Relaxed surfaces of SrTa2O6 (P4/m)

Miller indices refer to the conventional cell with roughly a = 12.4 Å, c = 3.9 Å. A slab's termination, or an adsorbate's site, needn't be the most stable one. Unless it was free, the lattice is the bulk crystal's, which may come from another functional.

A (111) slab (90 O, 15 Sr and 30 Ta atoms), relaxed in r2SCAN with the first 59 atoms held:
135
Lattice="13.0615 0 0 1.1744 13.0086 0 0 0 26.1365" pbc="T T F"
Ta 6.259 2.363 9.453
Ta 9.965 12.591 9.45
O 3.629 5.847 9.634
O 13.211 9.706 9.65
O 8.079 1.403 9.762
Sr 7.826 9.044 9.828
O 11.887 4.895 9.916
O 5.944 11.399 9.916
Sr 2.886 0.745 10.004
O 2.634 8.387 10.069
O 10.564 0.083 10.182
O 7.084 3.942 10.197
Ta 4.453 7.426 10.378
Ta 1.922 10.206 10.382
O 2.24 3.534 10.628
O 14.094 11.992 10.625
O 6.15 6.558 10.675
O 10.884 8.539 10.679
Ta 7.796 5.581 10.922
Ta 12.262 0.823 10.961
O 11.217 2.472 11.112
O 9.427 4.442 11.116
Sr 1.002 6.589 11.138
O 5.442 8.974 11.167
O 3.47 11.116 11.162
O 5.817 1.724 11.259
O 9.483 12.087 11.283
O 0.949 1.38 11.702
Ta 11.3 4.358 11.705
O 8.589 7.336 11.709
Ta 5.356 10.862 11.705
Sr 11.887 10.862 11.705
O 1.23 9.638 12.127
O 3.721 6.992 12.151
O 7.242 10.608 12.248
O 5.271 12.751 12.244
Sr 8.537 2.127 12.273
O 13.173 4.275 12.295
O 11.383 6.244 12.298
Ta 10.338 7.893 12.45
Ta 1.742 3.135 12.488
O 11.716 0.177 12.731
O 3.389 2.158 12.736
O 7.299 5.182 12.782
O 9.68 9.733 12.785
Ta 5.085 1.29 13.032
Ta 8.791 11.518 13.029
O 2.454 4.774 13.213
O 12.036 8.633 13.229
O 6.905 0.329 13.341
Sr 6.652 7.971 13.406
O 10.713 3.821 13.495
O 4.769 10.326 13.495
O 1.459 7.314 13.648
Sr 2.886 12.681 13.583
O 5.91 2.869 13.776
O 10.564 12.018 13.761
Ta 3.279 6.353 13.957
Ta 13.809 9.133 13.96
O 2.184 11.389 5.801
O 4.336 9.253 6.086
O 12.908 0.953 6.36
O 6.871 12.837 6.383
O 7.384 7.464 6.484
Sr 4.628 2.125 6.672
O 8.595 4.843 6.81
Ta 3.474 10.876 6.864
Ta 5.89 8.518 6.953
O 3.695 4.509 7.059
O 10.865 6.078 7.202
O 12.409 9.444 7.217
Ta 8.934 6.499 7.383
O 12.119 3.582 7.454
O 6.635 10.042 7.539
O 4.513 12.26 7.515
Ta 0.293 2.14 7.589
O 6.763 2.561 7.662
Sr 9.16 2.598 7.74
Sr 1.361 8.205 7.728
Sr 12.829 11.959 7.699
O 9.535 0.191 7.795
O 2.153 2.448 7.84
O 9.732 8.369 8.034
Ta 6.639 12.125 8.018
O 1.186 5.297 8.202
Ta 12.321 5.428 8.244
O 2.49 10.399 8.381
O 5.178 7.928 8.512
Ta 3.008 4.272 8.703
Ta 11.393 9.008 8.739
O 8.357 11.747 8.697
O 5.107 0.788 8.834
O 12.589 7.262 8.861
O 12.986 1.142 9.095
O 8.338 6.38 9.129
O 4.486 3.162 9.196
O 10.824 10.775 9.156
O 5.033 5.622 14.234
O 13.079 10.96 14.193
O 1.318 2.272 14.251
O 9.586 7.544 14.264
O 10.129 1.415 14.59
Ta 6.633 4.407 14.598
O 8.366 3.653 14.707
Ta 12.437 12.771 14.682
O 4.503 8.003 14.8
O 4.314 0.868 14.904
O 2.399 9.846 14.945
O 8.053 11.104 15.046
Ta 4.205 9.778 15.159
O 12.931 0.367 15.374
Ta 10.217 3.239 15.422
Sr 13.347 6.003 15.534
O 7.329 6.374 15.545
O 13.062 8.487 15.587
Sr 10.951 9.768 15.594
O 2.775 6.283 15.755
Ta 9.21 6.595 15.807
O 4.041 11.764 15.842
Ta 0.741 2.303 16.012
O 10.479 5.211 15.98
Sr 8.414 0.577 16.063
O 12.02 2.867 16.064
O 11.502 12.148 16.191
O 5.984 4.141 16.299
Ta 3.653 0.277 16.469
O 1.308 3.922 16.508
O 5.702 9.675 16.528
Sr 4.994 6.187 16.703
Ta 7.164 10.906 16.681
O 9.352 2.561 16.876
O 9.615 7.887 16.956
O 2.206 1.279 17.056
O 6.396 12.583 17.337
O 8.415 10.502 17.817

A (111) slab (90 O, 15 Sr and 30 Ta atoms), relaxed in r2SCAN with the first 40 atoms held:
135
Lattice="13.0615 0 0 1.1744 13.0086 0 0 0 26.1365" pbc="T T F"
O 2.184 11.389 5.811
O 4.336 9.253 6.096
O 12.908 0.953 6.369
O 6.871 12.837 6.392
O 7.384 7.464 6.493
Sr 4.628 2.125 6.681
O 8.595 4.843 6.819
Ta 3.474 10.876 6.873
Ta 5.89 8.518 6.962
O 3.695 4.509 7.068
O 10.865 6.078 7.211
O 12.409 9.444 7.227
Ta 8.934 6.499 7.393
O 12.119 3.582 7.464
O 6.635 10.042 7.549
O 4.513 12.26 7.525
Ta 0.293 2.14 7.598
O 6.763 2.561 7.671
Sr 9.16 2.598 7.75
Sr 1.361 8.205 7.738
Sr 12.829 11.959 7.708
O 9.535 0.191 7.804
O 2.153 2.448 7.849
O 9.732 8.369 8.043
Ta 6.639 12.125 8.027
O 1.186 5.297 8.211
Ta 12.321 5.428 8.253
O 2.49 10.399 8.39
O 5.178 7.928 8.521
Ta 3.008 4.272 8.713
Ta 11.393 9.008 8.749
O 8.357 11.747 8.707
O 5.107 0.788 8.843
O 12.589 7.262 8.87
O 12.986 1.142 9.105
O 8.338 6.38 9.138
O 4.486 3.162 9.205
O 10.824 10.775 9.166
Ta 6.259 2.363 9.462
Ta 9.965 12.591 9.459
O 3.515 5.858 9.666
O 8.077 1.372 9.775
Sr 2.758 0.751 9.89
O 11.914 4.847 9.916
Sr 8.143 9.354 9.929
O 13.234 9.511 9.862
O 5.976 11.393 9.913
O 2.686 8.395 10.134
O 6.997 3.903 10.269
O 1.96 3.43 10.367
Ta 4.413 7.375 10.442
O 14.14 11.963 10.395
O 11.66 12.974 10.382
Ta 1.866 10.182 10.518
O 10.669 8.645 10.658
O 6.088 6.441 10.751
Ta 12.181 0.708 11.037
O 9.424 4.435 10.995
Ta 7.801 5.527 10.974
O 5.493 8.961 10.969
O 3.519 11.152 11.11
O 5.965 1.434 11.235
O 11.281 2.379 11.217
Sr 13.596 6.872 11.278
O 9.326 11.776 11.27
Ta 5.415 10.818 11.562
O 0.909 1.291 11.701
O 8.56 7.327 11.708
Ta 11.213 4.278 11.835
Sr 11.853 10.797 11.784
O 11.295 6.226 12.1
O 3.474 2.134 12.217
Ta 1.71 3.097 12.185
Sr 8.5 2.284 12.341
O 13.12 4.129 12.344
O 3.959 7.153 12.259
O 1.391 9.944 12.319
Ta 10.302 7.889 12.372
O 7.201 10.458 12.384
O 5.308 12.55 12.512
O 13.057 12.893 12.73
Ta 5.035 1.24 12.825
O 7.397 5.163 12.786
O 2.547 4.726 12.891
O 12.222 8.516 12.874
O 9.707 9.61 13.095
Ta 8.772 11.459 13.052
Sr 6.339 7.558 13.166
Sr 2.37 12.212 13.325
O 4.721 9.905 13.376
O 6.748 0.124 13.517
O 6.041 2.78 13.524
O 10.465 3.866 13.453
O 1.549 7.319 13.591
O 10.485 12.024 13.696
Ta 3.186 6.175 13.878
O 1.495 2.335 14.147
O 5.011 5.476 14.163
O 9.868 7.241 14.232
Ta 13.607 8.953 14.174
O 12.786 10.753 14.415
O 10.064 1.367 14.458
Ta 6.563 4.261 14.568
O 4.292 1.202 14.782
O 8.284 3.403 14.814
Ta 12.204 12.675 14.75
O 4.275 7.766 15.008
Ta 4.111 9.615 15.047
O 2.244 9.73 15.009
O 8.274 10.955 15.21
O 4.08 11.736 15.3
O 12.702 0.375 15.39
O 12.088 3.039 15.515
Ta 10.169 3.133 15.475
O 7.311 6.155 15.454
O 2.607 5.791 15.599
O 12.765 8.149 15.579
Sr 13.184 5.509 15.655
Ta 9.158 6.481 15.747
Sr 10.604 9.744 15.702
Ta 0.727 2.141 15.801
Sr 8.073 0.678 15.874
Ta 3.617 0.208 16.108
O 5.854 3.903 16.209
O 10.324 5.047 16.153
O 11.223 12.187 16.222
O 5.57 9.671 16.412
Sr 4.777 5.929 16.659
Ta 7.093 10.8 16.66
O 2.12 1.024 16.811
O 1.167 3.606 16.752
O 9.559 2.285 16.932
O 9.391 7.847 16.868
O 6.357 12.558 17.044
O 8.093 10.371 18.013

A (111) slab (90 O, 15 Sr and 30 Ta atoms), relaxed in r2SCAN with the first 40 atoms held:
135
Lattice="13.0615 0 0 1.1744 13.0086 0 0 0 26.1365" pbc="T T F"
O 8.415 10.502 5.811
O 6.396 12.583 6.29
O 2.206 1.279 6.572
O 9.615 7.887 6.672
O 9.352 2.561 6.752
Sr 4.994 6.187 6.924
Ta 7.164 10.906 6.946
O 1.308 3.922 7.119
O 5.702 9.675 7.099
Ta 3.653 0.277 7.159
O 5.984 4.141 7.328
O 11.502 12.148 7.436
Sr 8.414 0.577 7.564
Ta 0.741 2.303 7.616
O 12.02 2.867 7.564
O 10.479 5.211 7.647
Ta 9.21 6.595 7.82
O 4.041 11.764 7.785
O 2.775 6.283 7.872
O 13.062 8.487 8.041
Sr 10.951 9.768 8.033
Sr 13.347 6.003 8.093
O 7.329 6.374 8.082
Ta 10.217 3.239 8.205
O 12.931 0.367 8.253
Ta 4.205 9.778 8.468
O 8.053 11.104 8.581
O 4.314 0.868 8.723
O 2.399 9.846 8.682
O 4.503 8.003 8.827
O 8.366 3.653 8.92
Ta 12.437 12.771 8.945
O 10.129 1.415 9.037
Ta 6.633 4.407 9.029
O 1.318 2.272 9.376
O 5.033 5.622 9.393
O 9.586 7.544 9.363
O 13.079 10.96 9.434
Ta 3.279 6.353 9.67
Ta 13.809 9.133 9.667
O 5.913 2.894 9.9
O 10.533 12.155 9.953
O 1.565 7.397 10.117
O 4.775 10.353 10.103
Sr 2.617 12.6 10.121
O 6.824 0.28 10.203
O 10.601 3.716 10.174
O 2.556 4.759 10.34
Sr 6.561 7.779 10.332
Ta 8.828 11.573 10.624
Ta 5.129 1.33 10.676
O 12.255 8.71 10.718
O 9.802 9.773 10.681
O 7.347 5.407 10.804
O 11.951 0.141 10.9
O 3.469 2.232 11.148
O 13.173 4.24 11.083
O 11.334 6.326 11.129
Ta 1.787 3.228 11.243
O 7.253 10.473 11.247
O 5.277 12.714 11.219
Ta 10.331 7.997 11.272
Sr 8.996 1.847 11.376
O 3.95 7.137 11.398
O 1.574 10.029 11.371
Ta 11.349 4.434 11.688
O 8.585 7.489 11.946
Sr 11.911 10.96 11.926
O 0.988 1.42 11.965
Ta 5.521 10.944 12.038
O 5.866 1.612 12.36
Sr 13.531 7.217 12.423
O 9.304 11.926 12.408
O 11.445 2.608 12.524
Ta 12.3 0.885 12.637
O 9.567 4.711 12.552
Ta 7.883 5.651 12.58
O 5.363 9.08 12.658
O 3.62 11.289 12.734
O 10.414 0.245 13.042
O 2.042 3.699 13.036
O 6.089 6.503 12.984
O 10.853 8.545 12.998
Ta 4.462 7.431 13.144
Ta 1.976 10.349 13.169
O 7.187 4.025 13.343
O 14.058 12.056 13.293
O 12.168 5.324 13.429
Sr 3.072 0.891 13.5
O 2.746 8.559 13.47
O 6.29 11.603 13.569
O 13.273 9.514 13.669
Sr 8.558 9.761 13.705
O 8.139 1.496 13.903
Ta 6.375 2.511 14.114
O 3.222 6.103 14.1
O 4.584 3.391 14.159
O 8.379 6.521 14.422
O 10.934 10.907 14.398
Ta 10.221 12.806 14.361
O 12.93 1.263 14.559
O 5.201 0.973 14.849
Ta 3.072 4.3 14.834
Ta 11.767 9.207 15.014
O 12.933 7.357 15.134
Ta 12.327 5.482 15.234
O 4.934 7.876 15.233
O 8.565 12.071 15.158
O 2.388 10.369 15.355
O 2.339 2.441 15.481
Ta 6.713 12.265 15.571
O 11.784 3.609 15.657
O 1.035 4.725 15.655
Sr 2.208 7.797 15.702
O 10.088 8.491 15.679
O 6.709 10.142 15.686
O 4.575 12.217 15.657
O 9.937 0.469 15.808
Ta 0.396 2.576 15.787
Sr 9.28 3.037 15.843
O 6.792 2.783 15.9
Ta 8.975 6.721 16.129
O 10.832 6.052 16.19
Sr 13.364 12.366 16.264
O 12.613 9.964 16.404
O 3.739 4.563 16.493
Ta 5.948 8.709 16.489
Ta 3.538 11.051 16.633
Sr 4.654 2.239 16.939
O 8.551 5.136 16.864
O 7.455 7.744 17.023
O 13.15 1.668 17.266
O 6.652 12.833 17.28
O 4.518 9.545 17.487
O 2.398 11.93 17.662

A (111) slab with H2O added as an adsorbate (2 H, 91 O, 15 Sr and 30 Ta atoms), relaxed in r2SCAN with the first 40 atoms held:
138
Lattice="13.0615 0 0 1.1744 13.0086 0 0 0 26.1365" pbc="T T F"
O 2.184 11.389 5.811
O 4.336 9.253 6.096
O 12.908 0.953 6.369
O 6.871 12.837 6.392
O 7.384 7.464 6.493
Sr 4.628 2.125 6.681
O 8.595 4.843 6.819
Ta 3.474 10.876 6.873
Ta 5.89 8.518 6.962
O 3.695 4.509 7.068
O 10.865 6.078 7.211
O 12.409 9.444 7.227
Ta 8.934 6.499 7.393
O 12.119 3.582 7.464
O 6.635 10.042 7.549
O 4.513 12.26 7.525
Ta 0.293 2.14 7.598
O 6.763 2.561 7.671
Sr 9.16 2.598 7.75
Sr 1.361 8.205 7.738
Sr 12.829 11.959 7.708
O 9.535 0.191 7.804
O 2.153 2.448 7.849
O 9.732 8.369 8.043
Ta 6.639 12.125 8.027
O 1.186 5.297 8.211
Ta 12.321 5.428 8.253
O 2.49 10.399 8.39
O 5.178 7.928 8.521
Ta 3.008 4.272 8.713
Ta 11.393 9.008 8.749
O 8.357 11.747 8.707
O 5.107 0.788 8.843
O 12.589 7.262 8.87
O 12.986 1.142 9.105
O 8.338 6.38 9.138
O 4.486 3.162 9.205
O 10.824 10.775 9.166
Ta 6.259 2.363 9.462
Ta 9.965 12.591 9.459
O 3.514 5.855 9.675
O 8.075 1.369 9.777
O 13.232 9.531 9.848
Sr 2.75 0.743 9.895
O 11.925 4.847 9.919
Sr 8.139 9.33 9.93
O 5.957 11.4 9.915
O 2.688 8.39 10.139
O 7.005 3.904 10.249
O 1.945 3.411 10.35
Ta 4.419 7.375 10.449
O 1.131 11.976 10.404
O 11.689 12.961 10.353
Ta 1.864 10.176 10.515
O 6.094 6.439 10.747
O 10.662 8.641 10.656
Ta 12.186 0.704 11.04
O 9.431 4.432 10.969
Ta 7.803 5.521 10.972
O 5.51 8.957 10.96
O 11.289 2.376 11.218
O 3.526 11.108 11.161
O 5.968 1.461 11.25
Sr 13.615 6.815 11.279
O 9.351 11.793 11.276
Ta 5.426 10.81 11.57
O 0.906 1.295 11.73
O 8.563 7.309 11.739
Ta 11.205 4.269 11.828
Sr 11.849 10.795 11.778
O 11.297 6.221 12.095
O 3.465 2.128 12.23
Ta 1.709 3.102 12.173
Sr 8.436 2.337 12.35
O 13.116 4.131 12.349
O 3.983 7.158 12.269
O 1.364 9.946 12.309
Ta 10.313 7.886 12.374
O 7.229 10.464 12.356
O 5.329 12.541 12.519
O 13.049 12.882 12.725
Ta 5.034 1.247 12.84
O 2.563 4.764 12.775
O 7.385 5.108 12.763
O 12.226 8.516 12.865
O 9.713 9.611 13.093
Ta 8.776 11.462 13.051
Sr 6.335 7.524 13.186
Sr 2.343 12.142 13.336
O 10.43 3.88 13.441
O 4.807 9.835 13.414
O 6.76 0.131 13.516
O 6.018 2.782 13.567
O 1.558 7.334 13.563
O 10.498 12.017 13.703
Ta 3.164 6.156 13.867
O 1.51 2.421 14.184
O 4.978 5.45 14.204
Ta 13.612 8.947 14.161
O 9.953 7.26 14.26
O 12.79 10.755 14.422
O 10.065 1.365 14.455
Ta 6.547 4.278 14.616
Ta 12.185 12.661 14.743
O 4.285 1.178 14.787
O 8.27 3.375 14.828
O 2.249 9.759 14.956
O 4.17 7.716 15.077
Ta 4.117 9.569 15.059
O 8.268 10.958 15.194
O 4.07 11.712 15.298
O 12.706 0.394 15.378
O 12.086 3.057 15.447
O 7.368 6.135 15.359
Ta 10.15 3.122 15.461
O 2.469 5.662 15.511
Sr 13.078 5.497 15.632
O 12.775 8.139 15.57
Ta 9.189 6.478 15.738
Sr 10.598 9.729 15.709
Ta 0.681 2.124 15.782
Sr 8.057 0.69 15.875
Ta 3.599 0.185 16.106
O 10.346 5.035 16.15
O 11.219 12.188 16.225
O 5.888 3.888 16.259
O 5.573 9.657 16.412
Ta 7.092 10.793 16.649
O 2.108 1.035 16.791
Sr 4.501 5.722 16.799
O 9.579 2.277 16.934
O 1.06 3.562 16.87
O 9.383 7.835 16.877
O 6.342 12.542 17.045
H 2.175 4.092 17.732
O 8.116 10.375 17.988
O 2.944 4.503 18.28
H 3.021 3.947 19.057

A (111) slab with H2O added as an adsorbate (2 H, 91 O, 15 Sr and 30 Ta atoms), relaxed in r2SCAN with the first 40 atoms held:
138
Lattice="13.0615 0 0 1.1744 13.0086 0 0 0 26.1365" pbc="T T F"
O 8.415 10.502 5.811
O 6.396 12.583 6.29
O 2.206 1.279 6.572
O 9.615 7.887 6.672
O 9.352 2.561 6.752
Sr 4.994 6.187 6.924
Ta 7.164 10.906 6.946
O 1.308 3.922 7.119
O 5.702 9.675 7.099
Ta 3.653 0.277 7.159
O 5.984 4.141 7.328
O 11.502 12.148 7.436
Sr 8.414 0.577 7.564
Ta 0.741 2.303 7.616
O 12.02 2.867 7.564
O 10.479 5.211 7.647
Ta 9.21 6.595 7.82
O 4.041 11.764 7.785
O 2.775 6.283 7.872
O 13.062 8.487 8.041
Sr 10.951 9.768 8.033
Sr 13.347 6.003 8.093
O 7.329 6.374 8.082
Ta 10.217 3.239 8.205
O 12.931 0.367 8.253
Ta 4.205 9.778 8.468
O 8.053 11.104 8.581
O 4.314 0.868 8.723
O 2.399 9.846 8.682
O 4.503 8.003 8.827
O 8.366 3.653 8.92
Ta 12.437 12.771 8.945
O 10.129 1.415 9.037
Ta 6.633 4.407 9.029
O 1.318 2.272 9.376
O 5.033 5.622 9.393
O 9.586 7.544 9.363
O 13.079 10.96 9.434
Ta 3.279 6.353 9.67
Ta 13.809 9.133 9.667
O 5.848 2.89 9.795
O 10.552 12.095 9.938
O 1.49 7.342 9.999
O 4.786 10.499 10.037
Sr 2.625 12.65 10.093
O 6.881 0.293 10.153
O 10.593 3.71 10.181
O 2.566 4.689 10.227
Sr 6.744 7.816 10.238
Ta 8.835 11.568 10.612
Ta 5.198 1.356 10.703
O 12.262 8.713 10.74
O 7.383 5.327 10.818
O 9.816 9.748 10.789
O 11.908 0.174 10.905
O 13.184 4.166 11.103
O 11.406 6.295 11.089
O 3.478 2.109 11.192
Ta 1.811 3.235 11.222
O 7.298 10.414 11.235
Ta 10.401 7.956 11.294
O 1.612 9.888 11.392
Sr 8.891 1.725 11.46
O 5.608 12.697 11.478
O 3.458 6.937 11.576
Ta 11.33 4.418 11.687
O 8.616 7.441 11.897
Sr 11.922 10.964 11.924
O 0.959 1.457 11.989
O 5.248 8.903 12.144
Ta 5.563 10.843 12.054
O 6.161 1.871 12.222
Sr 0.724 7.098 12.34
O 9.283 11.987 12.38
Ta 12.266 0.89 12.647
O 11.399 2.598 12.559
O 9.621 4.808 12.604
Ta 7.858 5.658 12.589
O 3.655 11.311 12.639
O 5.972 6.371 12.786
O 2.165 3.805 12.99
O 10.411 0.207 13.13
Ta 4.434 7.416 13.086
O 10.887 8.42 13.055
Ta 2.034 10.372 13.162
O 14.035 12.009 13.179
O 12.332 5.258 13.377
Sr 3.003 0.895 13.535
O 7.353 4.078 13.606
O 2.924 8.691 13.644
Sr 8.549 9.72 13.583
O 13.39 9.337 13.727
O 6.298 11.021 13.752
O 8.151 1.452 14.084
Ta 6.362 2.513 14.167
O 4.579 3.365 14.189
O 3.285 6.182 14.266
O 8.17 6.792 14.322
O 10.927 10.799 14.347
Ta 10.215 12.759 14.468
O 5.322 0.832 14.612
O 12.991 1.219 14.563
Ta 3.059 4.361 14.845
O 5.465 8.167 14.763
Ta 11.792 9.181 14.977
Ta 12.274 5.396 15.173
O 8.532 11.867 15.153
O 12.764 7.234 15.323
O 2.358 10.711 15.256
O 2.386 2.473 15.5
O 1.051 4.643 15.584
Ta 6.685 12.209 15.619
O 4.581 12.455 15.588
O 10.463 5.737 15.656
Ta 0.439 2.523 15.816
Sr 9.128 3.479 15.761
O 11.83 3.554 15.815
Sr 1.854 8.226 15.821
O 10.213 8.429 15.806
O 10.013 0.203 15.907
O 6.703 2.799 15.963
Ta 8.89 6.926 15.986
O 12.785 9.874 16.334
Sr 13.571 12.295 16.358
O 3.876 4.639 16.49
Ta 5.728 8.496 16.485
O 5.887 10.448 16.481
Ta 3.764 10.988 16.482
O 7.576 8.222 16.764
Sr 4.539 2.159 16.898
O 8.179 5.52 16.932
H 4.792 5.721 16.875
O 3.898 8.993 17.028
O 5.504 6.471 17.147
O 5.633 0.017 17.206
H 6.395 6.025 17.178
O 0.245 1.56 17.285
O 2.808 11.728 17.765

A (111) slab with H2O added as an adsorbate (2 H, 91 O, 15 Sr and 30 Ta atoms), relaxed in r2SCAN with the first 40 atoms held:
138
Lattice="13.0615 0 0 1.1744 13.0086 0 0 0 26.1365" pbc="T T F"
O 8.415 10.502 5.811
O 6.396 12.583 6.29
O 2.206 1.279 6.572
O 9.615 7.887 6.672
O 9.352 2.561 6.752
Sr 4.994 6.187 6.924
Ta 7.164 10.906 6.946
O 1.308 3.922 7.119
O 5.702 9.675 7.099
Ta 3.653 0.277 7.159
O 5.984 4.141 7.328
O 11.502 12.148 7.436
Sr 8.414 0.577 7.564
Ta 0.741 2.303 7.616
O 12.02 2.867 7.564
O 10.479 5.211 7.647
Ta 9.21 6.595 7.82
O 4.041 11.764 7.785
O 2.775 6.283 7.872
O 13.062 8.487 8.041
Sr 10.951 9.768 8.033
Sr 13.347 6.003 8.093
O 7.329 6.374 8.082
Ta 10.217 3.239 8.205
O 12.931 0.367 8.253
Ta 4.205 9.778 8.468
O 8.053 11.104 8.581
O 4.314 0.868 8.723
O 2.399 9.846 8.682
O 4.503 8.003 8.827
O 8.366 3.653 8.92
Ta 12.437 12.771 8.945
O 10.129 1.415 9.037
Ta 6.633 4.407 9.029
O 1.318 2.272 9.376
O 5.033 5.622 9.393
O 9.586 7.544 9.363
O 13.079 10.96 9.434
Ta 3.279 6.353 9.67
Ta 13.809 9.133 9.667
O 5.922 2.896 9.915
O 10.535 12.144 9.947
O 1.57 7.402 10.123
O 4.775 10.348 10.104
Sr 2.621 12.609 10.123
O 6.828 0.284 10.209
O 10.599 3.714 10.17
O 2.553 4.758 10.323
Sr 6.562 7.78 10.334
Ta 8.83 11.578 10.624
Ta 5.13 1.331 10.686
O 12.257 8.71 10.719
O 9.799 9.77 10.689
O 7.341 5.413 10.799
O 11.963 0.135 10.904
O 3.466 2.236 11.147
O 13.167 4.242 11.059
O 11.336 6.327 11.127
Ta 1.786 3.233 11.239
O 7.254 10.474 11.243
O 5.267 12.712 11.201
Ta 10.327 7.995 11.273
Sr 8.984 1.899 11.397
O 3.958 7.138 11.399
O 1.572 10.045 11.367
Ta 11.353 4.435 11.679
Sr 11.91 10.962 11.923
O 0.991 1.428 11.986
O 8.589 7.482 11.955
Ta 5.52 10.946 12.029
O 5.838 1.586 12.382
Sr 13.529 7.21 12.426
O 9.307 11.924 12.411
O 11.452 2.61 12.519
O 9.56 4.693 12.526
Ta 12.298 0.886 12.64
Ta 7.877 5.634 12.58
O 5.369 9.086 12.663
O 3.619 11.292 12.729
O 10.41 0.251 13.036
O 2.028 3.749 13.012
O 6.092 6.502 12.997
O 10.862 8.54 12.999
Ta 4.466 7.434 13.147
Ta 1.974 10.353 13.163
O 7.182 4 13.313
O 14.054 12.06 13.319
O 12.147 5.316 13.43
Sr 3.114 0.881 13.485
O 2.757 8.576 13.475
O 6.287 11.629 13.552
O 13.278 9.512 13.663
Sr 8.559 9.759 13.698
O 8.132 1.494 13.92
Ta 6.36 2.515 14.146
O 4.585 3.407 14.118
O 3.215 6.119 14.093
O 8.394 6.471 14.428
O 10.945 10.906 14.395
Ta 10.218 12.809 14.358
O 12.89 1.267 14.581
Ta 3.08 4.304 14.811
O 5.205 0.984 14.896
Ta 11.76 9.197 15.002
O 12.936 7.35 15.113
Ta 12.316 5.482 15.235
O 4.926 7.871 15.24
O 8.568 12.067 15.161
O 2.323 2.45 15.401
O 2.365 10.383 15.371
O 1.025 4.718 15.633
O 6.715 10.123 15.637
O 4.567 12.208 15.604
Ta 6.712 12.254 15.563
O 11.775 3.611 15.673
Sr 2.2 7.803 15.699
O 10.081 8.485 15.661
O 9.948 0.457 15.805
Ta 0.405 2.603 15.763
O 6.788 2.814 15.911
Sr 9.268 3.019 15.878
Ta 8.978 6.71 16.135
O 10.846 6.069 16.218
Sr 13.371 12.309 16.187
O 12.615 9.938 16.398
O 3.728 4.554 16.474
Ta 5.954 8.712 16.477
Ta 3.549 11.065 16.618
O 8.572 5.131 16.892
Sr 4.573 2.208 17.036
O 7.457 7.74 17.01
O 0.221 1.737 17.303
O 6.618 12.729 17.294
O 4.537 9.571 17.475
O 2.433 11.97 17.665
H 1.737 1.576 18.161
O 2.645 1.459 18.536
H 2.614 0.553 18.863

A (111) slab with H2O added as an adsorbate (2 H, 91 O, 15 Sr and 30 Ta atoms), relaxed in r2SCAN with the first 40 atoms held:
138
Lattice="13.0615 0 0 1.1744 13.0086 0 0 0 26.1365" pbc="T T F"
O 2.184 11.389 5.811
O 4.336 9.253 6.096
O 12.908 0.953 6.369
O 6.871 12.837 6.392
O 7.384 7.464 6.493
Sr 4.628 2.125 6.681
O 8.595 4.843 6.819
Ta 3.474 10.876 6.873
Ta 5.89 8.518 6.962
O 3.695 4.509 7.068
O 10.865 6.078 7.211
O 12.409 9.444 7.227
Ta 8.934 6.499 7.393
O 12.119 3.582 7.464
O 6.635 10.042 7.549
O 4.513 12.26 7.525
Ta 0.293 2.14 7.598
O 6.763 2.561 7.671
Sr 9.16 2.598 7.75
Sr 1.361 8.205 7.738
Sr 12.829 11.959 7.708
O 9.535 0.191 7.804
O 2.153 2.448 7.849
O 9.732 8.369 8.043
Ta 6.639 12.125 8.027
O 1.186 5.297 8.211
Ta 12.321 5.428 8.253
O 2.49 10.399 8.39
O 5.178 7.928 8.521
Ta 3.008 4.272 8.713
Ta 11.393 9.008 8.749
O 8.357 11.747 8.707
O 5.107 0.788 8.843
O 12.589 7.262 8.87
O 12.986 1.142 9.105
O 8.338 6.38 9.138
O 4.486 3.162 9.205
O 10.824 10.775 9.166
Ta 6.259 2.363 9.462
Ta 9.965 12.591 9.459
O 3.552 5.914 9.475
O 8.034 1.353 9.762
O 5.999 11.101 9.814
Sr 2.755 0.766 9.896
O 11.885 4.845 9.914
Sr 8.187 9.417 9.867
O 13.215 9.518 9.872
O 6.967 4.053 9.985
O 2.614 8.423 10.09
O 13.96 11.958 10.368
O 10.336 0.036 10.536
O 2.053 3.558 10.512
Ta 4.335 7.345 10.467
Ta 1.856 10.203 10.507
O 10.669 8.634 10.668
O 6.084 6.629 10.855
Ta 12.196 0.724 11.031
O 9.396 4.455 11.016
Ta 7.757 5.48 10.95
O 3.451 11.341 10.964
O 11.249 2.391 11.128
O 9.183 11.674 11.207
Sr 0.629 6.957 11.326
O 6.172 1.874 11.425
O 5.021 8.991 11.36
Ta 5.323 10.898 11.509
O 0.928 1.32 11.61
Ta 11.196 4.271 11.826
O 8.601 7.245 11.764
Sr 11.85 10.792 11.774
O 5.506 12.832 11.901
O 3.497 6.74 12.019
Sr 8.86 1.831 12.218
O 11.313 6.204 12.151
Ta 1.718 3.113 12.289
O 1.437 9.963 12.316
O 3.559 2.348 12.423
O 13.079 4.069 12.351
Ta 10.324 7.862 12.38
O 7.047 10.406 12.421
O 7.251 4.979 12.703
O 13.04 12.997 12.742
Ta 5.116 1.324 12.847
O 12.23 8.527 12.903
Ta 8.697 11.387 13.026
O 9.684 9.619 13.077
Sr 6.49 7.711 13.169
O 10.432 3.72 13.423
O 2.289 4.609 13.449
Sr 2.308 12.348 13.369
O 6.64 0.046 13.465
O 4.412 10.793 13.488
O 10.42 12.167 13.498
O 1.472 7.333 13.736
O 1.299 1.979 14.039
Ta 3.169 6.216 13.959
O 6.103 2.616 14.073
O 5.009 5.575 14.069
Ta 13.574 8.985 14.243
O 9.89 7.314 14.28
O 12.689 10.781 14.343
O 4.2 8.055 14.363
O 3.934 0.615 14.466
O 9.942 1.407 14.542
Ta 6.528 4.404 14.609
Ta 12.027 12.614 14.735
Ta 4.085 9.815 14.982
O 8.419 4.176 15.146
O 2.215 9.876 15.106
O 8.243 10.883 15.115
O 7.237 6.389 15.219
O 12.512 0.273 15.431
Ta 10.192 3.189 15.494
Ta 9.16 6.264 15.62
Ta 0.664 1.916 15.75
O 12.12 2.971 15.732
Sr 13.38 5.407 15.68
O 12.714 8.256 15.657
O 2.848 6.152 15.79
Sr 10.409 9.511 15.782
O 5.805 9.219 15.93
Sr 7.931 0.643 15.993
O 10.667 5.094 15.998
Ta 3.777 0.378 16.22
O 4.725 11.411 16.215
O 11.012 12.07 16.158
O 5.735 4.266 16.284
Ta 6.846 10.83 16.4
O 1.553 3.34 16.537
Sr 5.171 6.66 16.518
O 1.946 0.635 16.598
H 4.697 3.106 16.614
O 3.974 2.398 16.806
H 3.054 2.876 16.757
O 6.757 12.848 16.753
O 9.412 2.402 16.905
O 9.305 7.476 16.918
O 7.639 10.325 17.86
